Relaxed structures: Aea2 Si2CN4(100) on I-42m Cu2HgSiTe4(110)

3 cells of Si2CN4(100) on 2 of Cu2HgSiTe4(110), with [011] along [1-11]; the film is strained by +2.3% and −1.3% in the plane and −0.6% along its normal. The learned potential PET-MAD placed the film on the substrate, for up to three pairs of terminations. DFT then relaxed up to 6 Å on each side of the interface, with the rest of the substrate held and the rest of the film rigid, and the same atoms of each slab alone.

The interface (21 C, 24 Cu, 12 Hg, 84 N, 54 Si and 48 Te atoms), relaxed in r2SCAN+rVV10:
243
Lattice="7.3147 0 0 2.9304 13.9571 0 0 0 60.48" pbc="T T F"
Te 6.48 0.96 7.644
Te 4.288 7.938 7.644
Cu 4.273 0.499 8.494
Cu 2.081 7.477 8.494
Te 5.495 4.478 9.609
Te 3.303 11.456 9.609
Si 7.286 0.018 9.764
Si 5.094 6.997 9.764
Te 2.431 0.739 10.062
Te 7.554 7.718 10.062
Hg 3.092 3.498 10.426
Hg 8.215 10.477 10.426
Te 6.084 0.94 11.846
Te 3.892 7.918 11.846
Cu 6.084 3.532 11.938
Cu 3.892 10.51 11.938
Cu 1.551 6.949 12.123
Cu 6.673 13.927 12.123
Te 1.226 4.424 12.281
Te 6.348 11.402 12.281
Hg 0 0 14.232
Te 2.676 0.945 14.232
Si 2.561 3.489 14.232
Te 5.023 4.142 14.232
Hg 5.123 6.979 14.232
Te 7.798 7.924 14.232
Si 7.684 10.468 14.232
Te 2.83 11.121 14.232
Te 1.273 4.435 16.215
Te 6.396 11.413 16.215
Cu 3.657 0 16.396
Cu 6.219 3.489 16.396
Cu 1.465 6.979 16.396
Cu 4.027 10.468 16.396
Te 6.027 0.945 16.577
Te 3.835 7.924 16.577
Si 0 0 18.56
Te 2.461 0.653 18.56
Hg 2.561 3.489 18.56
Te 5.237 4.435 18.56
Si 5.123 6.979 18.56
Te 7.584 7.632 18.56
Hg 7.684 10.468 18.56
Te 3.045 11.413 18.56
Te 6.027 0.945 20.543
Te 3.835 7.924 20.543
Cu 3.657 0 20.725
Cu 6.219 3.489 20.725
Cu 1.465 6.979 20.725
Cu 4.027 10.468 20.725
Te 1.273 4.435 20.906
Te 6.396 11.413 20.906
Hg 0 0 22.889
Te 2.676 0.945 22.889
Si 2.561 3.489 22.889
Te 5.023 4.142 22.889
Hg 5.123 6.979 22.889
Te 7.798 7.924 22.889
Si 7.684 10.468 22.889
Te 2.83 11.121 22.889
Te 1.273 4.435 24.872
Te 6.396 11.413 24.872
Cu 3.657 0 25.053
Cu 6.219 3.489 25.053
Cu 1.465 6.979 25.053
Cu 4.027 10.468 25.053
Te 6.027 0.945 25.234
Te 3.835 7.924 25.234
Si 0 0 27.217
Te 2.461 0.653 27.217
Hg 2.561 3.489 27.217
Te 5.237 4.435 27.217
Si 5.123 6.979 27.217
Te 7.584 7.632 27.217
Hg 7.684 10.468 27.217
Te 3.045 11.413 27.217
Te 5.976 0.99 29.175
Te 3.81 7.918 29.204
Te 1.208 4.454 29.429
Cu 4.084 10.475 29.412
Cu 3.587 0.027 29.462
Cu 6.097 3.576 29.481
Cu 8.68 7.035 29.481
Te 6.462 11.425 29.518
Hg 5.521 6.723 31.107
Hg 3.32 13.888 31.058
Si 2.522 3.475 31.354
Si 7.751 10.549 31.517
Te 2.834 0.972 31.749
Te 4.979 4.077 31.73
Te 7.918 8 31.74
Te 2.984 11.16 31.662
Te 8.172 4.28 33.032
Te 6.939 11.863 33.429
Cu 4.539 11.186 33.782
Cu 0.606 2.063 34.102
N 0.2 0.494 35.112
N 4.358 9.785 35.146
N 6.284 5.199 35.272
N 6.953 8.541 35.293
Si 3.988 13.038 35.457
Si 5.339 8.566 35.615
C 7.999 9.065 35.641
Si 7.145 3.863 35.68
N 3.499 4.91 35.816
N 4.809 0.313 35.949
N 9.035 9.533 35.986
C 6.636 13.814 36.007
C 2.425 4.486 36.146
N 5.533 13.303 36.094
Si 6.361 0.947 36.299
Si 5.026 5.562 36.271
Si 3.241 10.219 36.344
N 6.222 2.644 36.53
N 1.348 4.006 36.465
N 4.726 7.295 36.521
N 3.123 11.932 36.498
N 6.807 0.294 37.858
N 5.306 4.935 37.89
N 3.781 9.564 37.871
Si 5.468 3.219 37.997
Si 3.961 7.838 38.008
Si 9.818 12.546 38.016
N 3.958 2.479 38.229
N 2.482 7.065 38.203
N 8.29 11.855 38.323
C 2.872 2.044 38.522
C 8.693 6.68 38.507
C 7.21 11.356 38.511
N 6.146 10.805 38.686
N 1.809 1.553 38.815
N 7.608 6.257 38.8
Si 7.467 1.306 39.097
Si 5.967 5.943 39.101
Si 4.498 10.586 39.083
N 5.086 7.427 39.249
N 3.632 12.071 39.242
N 6.568 2.771 39.257
N 7.296 0.451 40.602
N 5.834 5.104 40.602
N 4.373 9.756 40.602
Si 6.698 3.614 40.755
Si 5.237 8.266 40.755
Si 3.775 12.918 40.755
N 1.051 3.751 41.105
N 6.904 8.403 41.105
N 5.443 13.055 41.105
C 2.074 4.376 41.265
C 7.927 9.028 41.265
C 6.465 13.681 41.265
N 4.572 0.308 41.425
N 3.111 4.96 41.425
N 8.964 9.612 41.425
Si 6.122 0.897 41.793
Si 4.66 5.55 41.793
Si 3.199 10.202 41.793
N 5.978 2.604 41.961
N 4.517 7.257 41.961
N 3.055 11.909 41.961
N 6.708 0.28 43.295
N 5.247 4.932 43.295
N 3.785 9.585 43.295
Si 5.393 3.224 43.461
Si 3.931 7.877 43.461
Si 9.785 12.529 43.461
N 3.837 2.637 43.815
N 2.376 7.289 43.815
N 8.229 11.942 43.815
C 2.797 2.054 43.992
C 8.651 6.707 43.992
C 7.189 11.359 43.992
N 1.775 1.42 44.151
N 7.628 6.072 44.151
N 6.167 10.725 44.151
Si 7.425 1.287 44.502
Si 5.963 5.939 44.502
Si 4.502 10.591 44.502
N 6.564 2.777 44.655
N 5.102 7.429 44.655
N 3.641 12.081 44.655
N 7.296 0.451 46.016
N 5.834 5.104 46.016
N 4.373 9.756 46.016
Si 6.698 3.614 46.169
Si 5.237 8.266 46.169
Si 3.775 12.918 46.169
N 1.051 3.751 46.52
N 6.904 8.403 46.52
N 5.443 13.055 46.52
C 2.074 4.376 46.679
C 7.927 9.028 46.679
C 6.465 13.681 46.679
N 4.572 0.308 46.84
N 3.111 4.96 46.84
N 8.964 9.612 46.84
Si 6.122 0.897 47.207
Si 4.66 5.55 47.207
Si 3.199 10.202 47.207
N 5.978 2.604 47.376
N 4.517 7.257 47.376
N 3.055 11.909 47.376
N 6.697 0.272 48.711
N 5.235 4.924 48.711
N 3.774 9.577 48.711
Si 5.367 3.21 48.87
Si 3.905 7.862 48.87
Si 9.759 12.514 48.87
N 3.84 2.516 49.207
N 2.379 7.168 49.207
N 8.232 11.821 49.207
C 2.763 2.048 49.471
C 8.617 6.7 49.471
C 7.155 11.353 49.471
N 1.707 1.531 49.749
N 7.56 6.183 49.749
N 6.099 10.836 49.749
Si 7.356 1.281 49.962
Si 5.894 5.934 49.962
Si 4.433 10.586 49.962
N 6.497 2.774 50.096
N 5.036 7.427 50.096
N 3.575 12.079 50.096
N 7.03 0.374 51.429
N 5.569 5.026 51.429
N 4.107 9.679 51.429
Si 6.349 3.498 51.703
Si 4.888 8.15 51.703
Si 3.426 12.802 51.703
Si 5.639 0.951 52.229
N 7.952 3.866 52.213
Si 4.178 5.603 52.229
N 6.491 8.518 52.213
Si 2.716 10.255 52.229
N 5.029 13.17 52.213
C 1.773 4.21 52.257
N 2.968 4.469 52.304
C 7.627 8.863 52.257
N 8.821 9.121 52.304
C 6.165 13.515 52.257
N 7.359 13.774 52.304
N 5.52 2.476 52.724
N 4.058 7.128 52.724
N 2.597 11.78 52.724

The strained slab of Aea2 Si2CN4(100) alone (21 C, 84 N and 42 Si atoms), relaxed in r2SCAN+rVV10:
147
Lattice="7.3147 0 0 2.9304 13.9571 0 0 0 30.72" pbc="T T F"
N 0.315 0.738 6.613
N 6.168 5.39 6.613
N 4.707 10.043 6.613
N 1.315 3.918 7.022
N 7.169 8.571 7.021
N 5.707 13.223 7.022
N 4.857 0.491 7.144
Si 6.981 4.089 7.097
C 2.354 4.567 7.086
N 3.395 5.144 7.145
Si 5.519 8.742 7.097
C 8.207 9.22 7.086
N 9.249 9.796 7.145
Si 4.058 13.394 7.097
C 6.746 13.872 7.086
Si 6.386 1.111 7.65
Si 4.924 5.764 7.65
Si 3.463 10.416 7.65
N 6.182 2.821 7.916
N 4.721 7.473 7.916
N 3.259 12.126 7.916
N 6.681 0.437 9.257
N 5.22 5.089 9.257
N 3.758 9.742 9.257
Si 5.387 3.374 9.38
Si 3.926 8.027 9.38
Si 9.779 12.679 9.38
N 3.883 2.618 9.578
N 2.422 7.27 9.578
N 8.275 11.922 9.578
C 2.79 2.186 9.852
C 8.643 6.838 9.852
C 7.182 11.49 9.852
N 1.713 1.701 10.106
N 7.566 6.353 10.106
N 6.105 11.005 10.106
Si 7.378 1.448 10.467
Si 5.916 6.101 10.467
Si 4.455 10.753 10.467
N 6.501 2.931 10.632
N 5.039 7.583 10.632
N 3.578 12.235 10.632
N 7.252 0.614 11.98
N 5.79 5.266 11.98
N 4.329 9.919 11.98
Si 6.654 3.776 12.133
Si 5.193 8.429 12.133
Si 3.731 13.081 12.133
N 1.007 3.913 12.483
N 6.861 8.566 12.483
N 5.399 13.218 12.483
C 2.03 4.539 12.643
C 7.883 9.191 12.643
C 6.421 13.844 12.643
N 4.528 0.47 12.803
N 3.067 5.123 12.803
N 8.92 9.775 12.803
Si 6.078 1.06 13.171
Si 4.617 5.712 13.171
Si 3.155 10.365 13.171
N 5.934 2.767 13.339
N 4.473 7.42 13.339
N 3.011 12.072 13.339
N 6.664 0.443 14.674
N 5.203 5.095 14.674
N 3.741 9.747 14.674
Si 5.349 3.387 14.839
Si 3.887 8.04 14.839
Si 9.741 12.692 14.839
N 3.793 2.8 15.194
N 2.332 7.452 15.194
N 8.185 12.104 15.194
C 2.753 2.217 15.37
C 8.607 6.87 15.37
C 7.145 11.522 15.37
N 1.731 1.583 15.529
N 7.584 6.235 15.529
N 6.123 10.887 15.529
Si 7.381 1.45 15.88
Si 5.919 6.102 15.88
Si 4.458 10.754 15.88
N 6.52 2.939 16.033
N 5.058 7.592 16.033
N 3.597 12.244 16.033
N 7.252 0.614 17.395
N 5.79 5.266 17.395
N 4.329 9.919 17.395
Si 6.654 3.776 17.547
Si 5.193 8.429 17.547
Si 3.731 13.081 17.547
N 1.007 3.913 17.898
N 6.861 8.566 17.898
N 5.399 13.218 17.898
C 2.03 4.539 18.057
C 7.883 9.191 18.057
C 6.421 13.844 18.057
N 4.528 0.47 18.218
N 3.067 5.123 18.218
N 8.92 9.775 18.218
Si 6.078 1.06 18.585
Si 4.617 5.712 18.585
Si 3.155 10.365 18.585
N 5.934 2.767 18.754
N 4.473 7.42 18.754
N 3.011 12.072 18.754
N 6.653 0.435 20.089
N 5.191 5.087 20.089
N 3.73 9.739 20.089
Si 5.323 3.373 20.248
Si 3.861 8.025 20.248
Si 9.715 12.677 20.248
N 3.796 2.679 20.585
N 2.335 7.331 20.585
N 8.188 11.983 20.585
C 2.719 2.211 20.849
C 8.573 6.863 20.849
C 7.111 11.516 20.849
N 1.663 1.694 21.128
N 7.516 6.346 21.128
N 6.055 10.998 21.128
Si 7.312 1.444 21.34
Si 5.85 6.096 21.34
Si 4.389 10.749 21.34
N 6.454 2.937 21.474
N 4.992 7.589 21.474
N 3.531 12.242 21.474
N 6.986 0.537 22.807
N 5.525 5.189 22.807
N 4.064 9.841 22.807
Si 6.305 3.66 23.081
Si 4.844 8.313 23.081
Si 3.382 12.965 23.081
Si 5.595 1.113 23.607
N 7.909 4.028 23.591
C 1.73 4.373 23.635
Si 4.134 5.766 23.607
N 6.447 8.681 23.591
C 7.583 9.025 23.635
Si 2.672 10.418 23.607
N 4.986 13.333 23.591
C 6.121 13.678 23.635
N 2.924 4.632 23.682
N 8.777 9.284 23.682
N 7.316 13.937 23.682
N 5.476 2.639 24.102
N 4.014 7.291 24.102
N 2.553 11.943 24.102
